Relaxed structures from a DFT study of randomly placed interstitial N atoms in Ir (Fm-3m); 12.0 per 100 lattice sites

They can include metastable forms, forms that only their symmetry keeps from distorting, and reference structures, such as a clean host or a free molecule. Many lattices were held, and may come from another functional. Learned potentials proposed many of the starting structures, and made any amorphous part.

A periodic cell (208 Ir and 25 N atoms), relaxed in PBEsol with the lattice free:
233
Lattice="3.9081 -9.8367 9.8138 3.955 -7.8837 -11.8094 13.8201 5.936 -0.0228" pbc="T T T"
Ir 5.945 -7.941 -9.989
Ir 7.88 -5.936 -9.96
Ir 11.759 -5.952 -9.862
Ir 9.747 -4.017 -9.936
Ir 17.752 -3.965 -9.922
Ir 15.847 -2.073 -9.883
Ir 13.668 -3.933 -9.812
Ir 7.983 -7.859 -8.178
Ir 4.189 -7.86 -8.068
Ir 5.802 -10.036 -8.031
Ir 9.81 -5.927 -8.023
Ir 11.61 -4.067 -8.03
Ir 15.67 -4.133 -8.04
Ir 11.839 -7.867 -7.933
Ir 17.745 -5.97 -7.899
Ir 13.729 -5.918 -7.892
Ir 7.964 -3.92 -7.95
Ir 14.061 -2.022 -7.949
Ir 6.155 -6.089 -7.837
Ir 15.971 -0.271 -7.833
N 16.877 -3.043 -6.968
N 6.936 -8.906 -6.92
N 2.966 -4.653 -6.907
N 12.744 -2.991 -6.867
Ir 9.815 -7.873 -6.275
Ir 6.09 -3.996 -6.15
Ir 11.917 -9.959 -6.104
Ir 5.979 -11.906 -6.008
Ir 9.919 -11.875 -5.977
Ir 17.745 -7.855 -5.962
Ir 13.791 -7.801 -5.973
Ir 11.76 -5.926 -5.964
Ir 4.247 -5.821 -6.045
Ir 7.893 -5.813 -6.004
Ir 7.823 -1.984 -5.989
Ir 13.949 0.028 -5.976
Ir 8.069 -10.06 -5.861
Ir 15.802 -5.945 -5.93
Ir 9.866 -3.937 -5.913
Ir 15.623 -2.05 -5.86
Ir 13.899 -4.127 -5.774
Ir 17.942 -4.135 -5.795
Ir 5.811 -7.874 -5.714
Ir 11.7 -1.854 -5.695
N 4.917 -2.939 -5.013
N 16.783 -0.78 -5.003
N 10.85 -8.826 -4.926
N 8.911 -6.951 -4.824
Ir 6.131 -10.116 -4.078
Ir 13.63 -9.631 -4.099
Ir 19.613 -7.74 -4.119
Ir 9.627 -2.045 -4.071
Ir 7.759 0.036 -4.074
Ir 9.861 -13.806 -3.975
Ir 7.956 -11.955 -3.976
Ir 15.825 -11.95 -3.994
Ir 11.79 -11.803 -4.011
Ir 17.681 -9.722 -3.954
Ir 15.752 -7.838 -3.968
Ir 11.904 -3.965 -3.96
Ir 7.798 -3.948 -3.976
Ir 12.25 0.067 -3.962
Ir 3.783 -8.043 -3.859
Ir 5.882 -5.915 -3.943
Ir 13.841 -5.918 -3.916
Ir 17.716 -5.932 -3.917
Ir 15.774 -4.028 -3.899
Ir 13.865 -2.042 -3.865
Ir 9.738 -9.979 -3.833
Ir 7.737 -8.066 -3.808
Ir 11.938 -7.685 -3.785
Ir 10.045 -5.777 -3.806
Ir 3.845 -4.021 -3.811
Ir 6.01 -1.858 -3.816
Ir 15.675 0.235 -3.826
Ir 13.888 2.138 -3.837
N 6.894 -14.803 -2.958
N 14.685 -10.776 -2.961
N 10.925 -1 -3.001
N 5.109 -9.018 -2.88
Ir 9.846 -15.77 -2.058
Ir 11.78 -13.863 -2.115
Ir 7.801 -5.972 -2.123
Ir 9.922 -3.797 -2.124
Ir 9.424 -0.142 -2.094
Ir 11.816 1.894 -2.11
Ir 15.62 -13.805 -2.034
Ir 5.955 -11.791 -2.011
Ir 9.925 -11.79 -1.998
Ir 11.79 -9.779 -2.032
Ir 9.865 -7.848 -1.982
Ir 17.833 -7.799 -2.013
Ir 3.947 -5.95 -1.954
Ir 15.78 -5.929 -2.031
Ir 5.889 -3.977 -1.976
Ir 13.897 -3.994 -1.975
Ir 3.973 -1.94 -1.967
Ir 5.928 0.026 -1.955
Ir 13.985 0.2 -1.962
Ir 14.179 4.056 -2.01
Ir 8.07 -13.664 -1.901
Ir 13.511 -11.947 -1.941
Ir 17.577 -11.823 -1.947
Ir 19.527 -9.962 -1.907
Ir 7.927 -9.821 -1.935
Ir 15.848 -9.636 -1.915
Ir 13.831 -7.822 -1.934
Ir 11.891 -5.853 -1.902
Ir 17.648 -4.06 -1.858
Ir 2.03 -3.891 -1.893
Ir 11.934 -2.267 -1.939
Ir 7.771 -2.085 -1.883
Ir 15.764 -1.963 -1.918
Ir 6.035 -7.756 -1.781
N 10.627 0.886 -0.988
N 12.889 3.021 -0.965
N 8.853 -4.874 -0.93
N 12.943 -1.015 -0.893
Ir 7.72 -15.931 -0.228
Ir 10.049 -13.692 -0.184
Ir 6.13 -13.622 -0.157
Ir 15.47 -12 -0.191
Ir 13.654 -9.964 -0.192
Ir 7.926 -11.659 -0.127
Ir 9.884 -9.788 -0.061
Ir 17.7 -9.789 -0.115
Ir 11.866 -7.87 -0.053
Ir 15.959 -7.67 -0.12
Ir 13.808 5.855 -0.112
Ir 11.768 -11.761 0.017
Ir 5.947 -9.788 -0.025
Ir 3.978 -7.819 -0.026
Ir 7.944 -7.823 -0.002
Ir 13.829 -5.856 0.016
Ir 5.899 -5.843 0.013
Ir 17.83 -5.848 -0.012
Ir 15.77 -4.028 -0.036
Ir 3.954 -3.93 -0.047
Ir 2.039 -1.989 0.014
Ir 5.852 -1.937 -0.02
Ir 9.87 -1.95 -0.019
Ir 3.948 -0.016 -0.038
Ir 7.832 0.008 -0.007
Ir 15.876 0.017 -0.027
Ir 5.87 1.941 -0.027
Ir 10.002 -6.018 0.111
Ir 11.844 -3.967 0.073
Ir 9.632 2.116 0.125
Ir 11.628 4.046 0.093
Ir 7.717 -3.779 0.167
Ir 14.039 -2.127 0.224
Ir 13.943 1.833 0.171
Ir 11.794 -0.003 0.25
N 8.913 -14.873 0.85
N 14.758 -8.807 0.887
N 16.556 -10.907 0.954
N 18.851 -8.741 1.033
Ir 8.011 -13.419 1.772
Ir 5.994 -11.797 1.777
Ir 17.648 -3.715 1.756
Ir 13.738 -11.817 1.899
Ir 9.875 -11.655 1.922
Ir 11.788 -9.818 1.868
Ir 7.915 -9.737 1.871
Ir 9.86 -7.897 1.93
Ir 5.951 -7.809 1.919
Ir 3.988 -5.86 1.944
Ir 7.9 -5.887 1.932
Ir 11.838 -5.855 1.943
Ir 5.826 -3.934 1.946
Ir 9.862 -3.91 1.937
Ir 3.929 -2.022 1.924
Ir 7.903 -1.857 1.932
Ir 5.917 -0.023 1.871
Ir 13.623 -7.731 2.041
Ir 15.717 -5.8 1.985
Ir 2.006 -3.999 1.964
Ir 13.739 -3.955 2.025
Ir 11.829 -1.973 2.011
Ir 15.88 -1.785 1.964
Ir 9.796 0.023 1.98
Ir 13.826 -0.031 2.041
Ir 11.835 1.947 1.974
Ir 17.637 -7.639 2.099
Ir 15.698 -9.798 2.267
N 4.896 -10.732 2.97
Ir 7.736 -11.578 3.739
Ir 7.763 -3.801 3.705
Ir 15.923 -3.654 3.745
Ir 13.557 -9.988 3.801
Ir 9.995 -5.998 3.76
Ir 5.884 -1.993 3.81
Ir 9.79 -9.804 3.869
Ir 11.763 -7.917 3.927
Ir 7.949 -7.793 3.882
Ir 4.007 -7.748 3.866
Ir 15.75 -7.707 3.86
Ir 5.964 -5.876 3.892
Ir 13.591 -5.947 3.881
Ir 3.955 -3.974 3.901
Ir 11.798 -3.885 3.941
Ir 9.858 -1.927 3.88
Ir 13.789 -1.916 3.938
Ir 11.792 0.025 3.91
Ir 15.812 0.015 3.91
Ir 6.071 -9.596 4.012
Ir 19.536 -7.574 4.041
Ir 17.529 -5.874 4.077
N 14.768 -4.729 4.849
N 8.894 -4.861 4.867
N 14.651 -8.896 4.961
Ir 4.043 -9.636 5.687
Ir 3.978 -5.918 5.849
Ir 11.792 -1.83 5.841
Ir 5.999 -11.668 5.875
Ir 7.945 -9.782 5.9
Ir 9.838 -7.857 5.858
Ir 5.982 -7.814 5.873
Ir 15.612 -6.111 5.916
Ir 11.741 -5.865 5.875
Ir 15.78 -1.918 5.861
Ir 7.799 -5.994 6
Ir 9.992 -3.753 6.012
Ir 13.629 -3.702 6.007
Ir 13.511 -7.795 6.059
N 16.708 -4.794 6.824
Ir 4.069 -7.99 7.699
Ir 6.01 -9.782 7.827
Ir 7.912 -7.876 7.848
Ir 9.801 -5.879 7.809
Ir 11.677 -7.837 7.875
Ir 13.705 -5.907 7.916
Ir 15.525 -3.788 7.976

A periodic cell (208 Ir and 25 N atoms), relaxed in PBEsol with the lattice free:
233
Lattice="3.9418 -7.9022 -11.8296 -11.8202 3.9378 -7.8758 7.8666 11.8091 -3.9195" pbc="T T T"
Ir 0.008 5.894 -21.682
Ir -1.871 3.759 -21.511
Ir -4.114 0.11 -19.849
Ir 1.899 5.825 -19.756
Ir -5.917 -2.043 -19.708
Ir -2 1.828 -19.741
Ir 0.049 3.968 -19.731
Ir -1.916 5.89 -19.726
Ir 0.023 7.776 -19.689
Ir -3.776 3.957 -19.592
N -2.96 -0.926 -18.717
Ir 0 1.984 -18.013
Ir -1.816 3.703 -17.861
Ir 5.761 3.766 -17.891
Ir 3.736 5.726 -17.922
Ir -3.877 5.876 -17.878
Ir -5.943 -4.062 -17.839
Ir -7.851 -2.027 -17.793
Ir 3.791 2.033 -17.759
Ir 0.023 5.88 -17.759
Ir 1.929 7.808 -17.763
Ir -2.007 7.858 -17.773
Ir -4.006 -2.236 -17.738
Ir -5.925 -0.113 -17.738
Ir -3.935 1.886 -17.714
Ir 1.876 3.926 -17.723
Ir -1.758 0.12 -17.633
Ir -0.187 9.688 -17.541
N 4.658 7.024 -16.867
N 1.027 0.951 -16.761
N 6.965 4.844 -16.807
N -3.048 4.61 -16.707
Ir -4.028 -4.21 -15.966
Ir -1.745 -1.934 -15.975
Ir 1.826 -1.828 -15.957
Ir -3.761 -0.222 -15.972
Ir 0.088 -3.982 -15.868
Ir -5.8 -2.241 -15.947
Ir -8.079 0.104 -15.922
Ir -6.101 1.978 -15.932
Ir -1.925 5.919 -15.869
Ir 3.771 0.119 -15.762
Ir -0.013 3.945 -15.762
Ir 3.924 3.971 -15.759
Ir 1.98 5.884 -15.79
Ir 5.774 5.933 -15.757
Ir 0.082 7.857 -15.808
Ir -1.956 1.953 -15.69
Ir 5.958 2.136 -15.708
Ir 2.04 2.164 -15.667
Ir -2.055 9.85 -15.678
Ir -4.186 3.646 -15.566
Ir 8.072 3.81 -15.612
Ir -6.076 5.709 -15.603
Ir -3.819 7.912 -15.604
Ir 3.679 8.062 -15.577
Ir -0.102 -0.025 -15.543
Ir 1.747 9.761 -15.431
N -2.821 -3.125 -14.91
N 3.042 -2.887 -14.892
N -7.024 -1.162 -14.925
N -4.775 1.01 -14.869
N 8.818 0.948 -14.757
N 6.931 6.996 -14.661
N -0.996 6.941 -14.525
Ir 0.243 -5.881 -14.014
Ir 5.789 0.159 -13.964
Ir 0.099 -2.032 -13.886
Ir 3.858 1.912 -13.923
Ir -8.05 2.121 -13.918
Ir 6.066 4.164 -13.864
Ir -3.783 5.71 -13.925
Ir -6.041 7.88 -13.946
Ir -4.186 9.809 -13.921
Ir -1.594 -4.075 -13.758
Ir -4.014 -2.025 -13.84
Ir -5.969 -0.042 -13.831
Ir -2.094 -0.036 -13.779
Ir 1.99 -0.001 -13.787
Ir 0.033 1.987 -13.774
Ir -1.846 3.899 -13.76
Ir 9.953 3.883 -13.768
Ir 2.035 4 -13.807
Ir -1.942 11.947 -13.839
Ir 1.998 -4.042 -13.735
Ir 4.093 -1.825 -13.662
Ir -5.978 3.889 -13.655
Ir 3.853 5.982 -13.726
Ir -9.744 0.112 -13.636
Ir -3.739 2.036 -13.562
Ir 7.77 2.107 -13.603
Ir 0.2 5.765 -13.608
Ir 8.086 5.837 -13.634
Ir 1.913 7.875 -13.624
Ir 5.692 8.091 -13.641
Ir -0.082 9.831 -13.609
Ir -2.145 8.111 -13.542
N 6.879 -1.012 -12.865
N 4.935 3.046 -12.777
N -4.925 6.796 -12.778
N -6.97 1.106 -12.673
N -3.016 10.805 -12.729
N -4.915 -0.936 -12.517
Ir -0.158 -0.207 -12.064
Ir 2.162 2.105 -11.996
Ir -1.813 5.829 -11.962
Ir 0.21 -3.771 -11.9
Ir -2.041 -2.023 -11.868
Ir 2.009 -1.928 -11.876
Ir 10.007 5.742 -11.902
Ir 7.711 8.036 -11.938
Ir 2.031 -5.939 -11.834
Ir 3.979 -4.016 -11.824
Ir 3.972 0.058 -11.777
Ir -9.9 2.016 -11.812
Ir -1.812 1.964 -11.754
Ir -7.936 3.86 -11.778
Ir 0.079 3.887 -11.777
Ir -3.916 3.994 -11.835
Ir 7.887 4.006 -11.766
Ir 5.891 6.017 -11.824
Ir -4.016 8.22 -11.786
Ir -5.939 9.946 -11.81
Ir 1.942 9.85 -11.757
Ir -0.018 11.804 -11.778
Ir -1.998 13.751 -11.822
Ir 5.777 -2.084 -11.65
Ir 6.012 1.856 -11.68
Ir 3.799 4.176 -11.697
Ir 1.95 5.982 -11.712
Ir -0.014 7.868 -11.701
Ir 3.899 7.904 -11.744
Ir -4.116 11.948 -11.65
Ir -7.998 -0.138 -11.618
Ir -5.719 2.114 -11.607
Ir -6.048 5.688 -11.641
Ir -3.744 0.203 -11.536
Ir -1.849 9.774 -11.549
N 1.067 0.846 -11.054
N -2.974 6.905 -10.81
N 8.831 6.881 -10.832
Ir -2.099 4.091 -10.04
Ir 5.719 4.118 -9.969
Ir -7.735 9.692 -10.005
Ir 1.977 -3.917 -9.935
Ir 3.861 -2.004 -9.9
Ir -0.031 -1.927 -9.905
Ir 0.003 5.893 -9.855
Ir 5.907 7.918 -9.851
Ir 3.921 9.887 -9.853
Ir -1.989 11.839 -9.852
Ir -0.011 13.699 -9.902
Ir -4.002 -1.869 -9.763
Ir 2.078 -0.151 -9.759
Ir -1.89 0.035 -9.76
Ir 5.874 -0.015 -9.841
Ir -7.891 1.954 -9.817
Ir 3.927 1.988 -9.828
Ir -9.856 3.913 -9.842
Ir 1.977 3.905 -9.847
Ir -7.939 5.837 -9.812
Ir 3.872 6.013 -9.814
Ir -5.912 7.777 -9.841
Ir 1.971 7.92 -9.823
Ir 0.063 9.844 -9.786
Ir 1.953 11.797 -9.829
Ir -5.937 0.021 -9.745
Ir 0.152 1.901 -9.741
Ir -3.915 2.015 -9.698
Ir -5.967 3.87 -9.74
Ir -4.095 5.736 -9.732
Ir 7.709 5.808 -9.662
Ir -3.935 9.848 -9.741
Ir -1.8 7.949 -9.637
N -1.179 2.958 -8.835
N 6.782 2.955 -8.838
Ir -1.998 5.834 -7.958
Ir 1.869 5.794 -7.997
Ir -3.946 7.799 -7.95
Ir 4.057 8.05 -7.974
Ir -0.021 11.777 -7.954
Ir 1.845 -1.98 -7.879
Ir 3.891 -0.015 -7.893
Ir -7.914 3.858 -7.907
Ir 3.902 3.921 -7.922
Ir -5.86 5.731 -7.927
Ir 5.759 5.971 -7.888
Ir 7.824 7.912 -7.864
Ir -1.946 9.917 -7.894
Ir 2.013 9.857 -7.94
Ir 3.949 11.787 -7.875
Ir 1.957 13.73 -7.866
Ir -2.025 -1.878 -7.844
Ir -4.005 0 -7.817
Ir -0.025 -0.039 -7.825
Ir -5.931 1.938 -7.847
Ir 2.04 1.957 -7.838
Ir -3.96 3.873 -7.822
Ir 0.114 3.919 -7.799
Ir 0.103 7.868 -7.847
Ir 5.94 9.866 -7.828
Ir -2.134 1.781 -7.675
N 2.902 6.949 -6.83
Ir -0.142 5.73 -6.078
Ir -1.862 7.741 -6.125
Ir -3.904 5.857 -6.027
Ir -0.025 -1.958 -5.893
Ir 1.914 -0.003 -5.916
Ir 0.029 1.894 -5.944
Ir 3.914 1.862 -5.856
Ir 2.047 3.829 -5.9
Ir -5.886 3.852 -5.905
Ir -1.993 3.864 -5.949
Ir 5.858 7.901 -5.908
Ir 3.967 9.924 -5.896
Ir 7.893 9.863 -5.93
Ir 5.964 11.841 -5.949
Ir -1.962 -0.052 -5.846
Ir -3.979 1.924 -5.848
Ir 4.01 5.744 -5.773
Ir 1.863 8.279 -5.822
N 0.972 6.775 -4.917
Ir 0.148 3.755 -4.104
Ir 3.734 7.775 -4.075
Ir 6.016 9.965 -4.091
Ir 0.02 0 -3.956
Ir -1.885 1.941 -4.022
Ir 2.003 1.893 -3.928
Ir 3.982 3.783 -3.918
Ir 2.098 5.663 -3.822
Ir 0.027 1.937 -1.977
Ir 1.922 3.817 -1.985
Ir 0.022 0.003 -0.041

A periodic cell (208 Ir and 25 N atoms), relaxed in PBEsol with the lattice free:
233
Lattice="-0.0137 11.7718 -7.8507 0.035 -7.8782 -11.8215 -15.8213 0.0342 0.0239" pbc="T T T"
N -4.891 2.988 -18.637
Ir -0.023 1.888 -17.736
Ir -7.89 1.961 -17.686
Ir -9.843 3.848 -17.675
Ir -1.923 3.837 -17.716
Ir -3.768 1.795 -17.604
Ir -11.829 1.914 -17.648
Ir -13.965 3.745 -17.531
Ir -6.078 4.068 -17.545
Ir -7.921 -0.053 -15.883
Ir -5.756 2.083 -15.891
Ir -3.883 -0.066 -15.771
Ir -1.899 1.939 -15.781
Ir -3.87 3.882 -15.798
Ir -0.015 3.876 -15.754
Ir -1.925 5.809 -15.823
Ir -13.973 -1.972 -15.716
Ir -1.97 -1.929 -15.692
Ir -11.749 -0.028 -15.747
Ir -0.001 0.014 -15.683
Ir -13.774 1.915 -15.67
Ir -9.883 1.933 -15.729
Ir -11.809 3.898 -15.73
Ir -8.011 3.86 -15.723
Ir -9.824 5.834 -15.678
Ir -9.659 -1.848 -15.556
Ir -13.829 5.754 -15.644
Ir -6.245 5.809 -15.6
N -6.873 -2.948 -14.719
N -6.891 1.079 -14.702
Ir -3.796 1.794 -13.971
Ir -4.08 5.767 -13.955
Ir -11.798 -2.056 -13.92
Ir -13.617 -0.134 -13.931
Ir -0.104 2.078 -13.856
Ir -6.164 3.983 -13.876
Ir -0.054 5.854 -13.928
Ir -13.877 -3.904 -13.766
Ir -1.99 -3.945 -13.836
Ir -3.886 -1.994 -13.756
Ir -0.027 -2.014 -13.811
Ir -11.764 1.943 -13.774
Ir -13.641 3.764 -13.834
Ir -2.014 3.951 -13.827
Ir -9.66 -3.874 -13.738
Ir -5.773 -0.143 -13.712
Ir -1.918 -0.061 -13.724
Ir -9.857 0.044 -13.724
Ir -9.912 3.998 -13.728
Ir -11.857 5.866 -13.73
Ir -7.992 5.943 -13.666
Ir -9.923 7.839 -13.736
Ir -5.747 -4.027 -13.56
Ir -7.95 -1.821 -13.572
Ir -8.091 2.14 -13.621
N -4.899 2.935 -12.859
N -14.744 0.975 -12.799
N -2.965 6.915 -12.796
N -14.776 4.846 -12.694
Ir -0.119 -4.043 -12.005
Ir -13.497 -1.882 -11.964
Ir -2.159 2.076 -11.978
Ir -1.873 -5.958 -11.857
Ir -14.018 -5.831 -11.948
Ir -10.012 -2.111 -11.941
Ir -3.98 -0.013 -11.864
Ir -7.768 0.169 -11.908
Ir -5.811 5.761 -11.95
Ir -15.608 7.708 -11.929
Ir -8.003 7.989 -11.931
Ir -7.851 -7.827 -11.781
Ir -9.783 -5.909 -11.767
Ir -5.886 -5.947 -11.779
Ir -7.882 -3.973 -11.795
Ir -5.892 -1.956 -11.774
Ir -2.04 -2.043 -11.811
Ir -15.785 -0.319 -11.78
Ir -11.771 0.111 -11.813
Ir -11.779 3.965 -11.78
Ir -9.912 5.948 -11.765
Ir -11.832 7.907 -11.78
Ir -11.818 -4.018 -11.739
Ir -3.906 -3.974 -11.742
Ir -9.893 2.049 -11.744
Ir -13.64 2.098 -11.667
Ir -7.96 3.997 -11.734
Ir -3.838 4.073 -11.674
Ir -1.831 5.762 -11.689
Ir -13.624 6.035 -11.662
Ir -4.116 7.998 -11.652
Ir -5.996 1.918 -11.636
Ir -0.093 3.712 -11.592
N -14.593 -3.067 -10.928
N -1.148 0.865 -10.883
N -1.005 8.756 -10.906
N -12.85 -6.921 -10.815
N -8.901 -0.967 -10.839
N -6.907 6.86 -10.801
Ir -3.779 -6.082 -10.009
Ir -6.057 -3.883 -9.98
Ir -11.68 -1.793 -9.973
Ir 0.008 -5.985 -9.872
Ir -1.925 -4.025 -9.9
Ir -9.829 -3.919 -9.854
Ir -4.043 -2.088 -9.86
Ir -0.021 -2.112 -9.866
Ir -13.704 -0.051 -9.85
Ir -5.979 3.97 -9.868
Ir -13.659 4.117 -9.911
Ir -11.902 9.848 -9.858
Ir -7.95 -5.89 -9.832
Ir -13.69 -4.364 -9.81
Ir -2.408 -0.11 -9.768
Ir -5.872 -0.012 -9.815
Ir -15.604 1.764 -9.818
Ir -11.857 2.031 -9.783
Ir -7.94 2.032 -9.828
Ir -3.991 2.011 -9.836
Ir -9.914 3.972 -9.803
Ir -2.022 3.959 -9.762
Ir -4.013 5.936 -9.802
Ir -0.023 5.915 -9.828
Ir -11.78 5.965 -9.769
Ir -13.821 7.909 -9.794
Ir -9.81 7.85 -9.808
Ir -3.956 9.849 -9.753
Ir -11.58 -5.892 -9.748
Ir -7.786 -2.07 -9.709
Ir -9.992 0.197 -9.738
Ir -8.076 5.822 -9.664
Ir -2.127 7.732 -9.693
Ir -5.826 7.98 -9.65
Ir -7.95 9.805 -9.709
Ir -15.763 9.855 -9.642
N -5.006 -5.085 -8.924
N -12.821 -2.891 -8.87
N -0.835 -0.752 -8.799
N -14.787 3.106 -8.701
Ir -1.877 1.822 -8.051
Ir -15.649 -4.038 -7.972
Ir -7.885 -0.024 -8.014
Ir -4.137 4.051 -7.996
Ir -14.034 5.833 -7.959
Ir -11.679 8.064 -8.023
Ir -3.805 -4.001 -7.904
Ir -9.847 -1.987 -7.905
Ir -5.912 -2 -7.859
Ir -1.948 -2.042 -7.937
Ir -11.827 -0.012 -7.864
Ir -9.904 2.04 -7.933
Ir -5.934 1.994 -7.94
Ir -11.845 3.972 -7.855
Ir -7.839 3.95 -7.903
Ir -6.079 9.754 -7.885
Ir -11.743 11.588 -7.902
Ir -11.694 -4.089 -7.798
Ir -7.94 -3.923 -7.82
Ir -14.005 -1.809 -7.763
Ir -4.06 0.034 -7.77
Ir -9.935 5.931 -7.774
Ir -5.965 5.926 -7.836
Ir -2.071 5.923 -7.814
Ir -7.94 7.827 -7.784
Ir -0.034 7.824 -7.833
Ir -3.967 7.878 -7.783
Ir -13.827 9.787 -7.775
Ir -9.801 9.835 -7.768
Ir -1.994 9.805 -7.849
Ir -0.069 11.728 -7.82
Ir -13.626 1.918 -7.68
Ir -0.247 4.084 -7.695
Ir -15.614 0.27 -7.542
N -12.911 7.061 -6.998
N -3.01 2.915 -6.895
N -3.099 -2.789 -6.603
Ir -9.706 0.107 -6.171
Ir -12.012 -2.119 -6.1
Ir -6.042 -0.027 -6.079
Ir -7.923 2.033 -6.134
Ir -9.727 3.817 -6.069
Ir -13.807 -3.968 -5.977
Ir -1.609 -3.864 -5.998
Ir -7.922 -1.941 -5.952
Ir -14.001 3.971 -5.961
Ir -5.946 -3.894 -5.891
Ir -1.999 0.048 -5.91
Ir -11.798 1.987 -5.852
Ir -0.224 2.097 -5.862
Ir -5.925 3.947 -5.901
Ir -7.881 5.884 -5.926
Ir -3.957 5.907 -5.912
Ir -1.954 7.826 -5.876
Ir -9.903 7.856 -5.887
Ir -5.941 7.874 -5.914
Ir -15.718 -1.865 -5.799
Ir -13.704 0.003 -5.776
Ir -12.052 5.832 -5.819
Ir -0.048 5.947 -5.838
Ir -4.139 1.825 -5.747
Ir -1.977 4.095 -5.722
Ir -14.015 7.999 -5.728
Ir -4.242 -1.7 -5.612
N -10.801 -1.045 -5.101
N -6.924 1.063 -4.781
N -10.726 4.844 -4.812
Ir -9.705 1.803 -4.125
Ir -14.129 2.143 -4.136
Ir -7.965 3.81 -4.089
Ir -5.801 6.024 -4.059
Ir -2.141 -1.81 -4.045
Ir -0.034 0.005 -3.974
Ir -12.239 3.945 -3.974
Ir -13.795 -1.943 -3.905
Ir -2.055 1.976 -3.903
Ir -3.96 4.012 -3.913
Ir -0.096 3.975 -3.912
Ir -9.803 -2.042 -3.792
Ir -6.028 -1.94 -3.79
Ir -11.719 0.048 -3.802
Ir -3.982 0.091 -3.753
Ir -7.979 -0.141 -3.715
Ir -5.791 2.17 -3.712
N -13.084 1.087 -2.963
N -10.852 2.92 -3.027
Ir -0.052 1.947 -2.056
Ir -1.927 -0.005 -2.01
Ir -9.819 -0.003 -1.857
Ir -5.94 0.019 -1.912
Ir -7.871 1.95 -1.901
Ir -3.896 2.043 -1.905
Ir -14.002 -0.115 -1.785
Ir -11.888 1.93 -1.703
Ir -3.789 0.114 -0.166
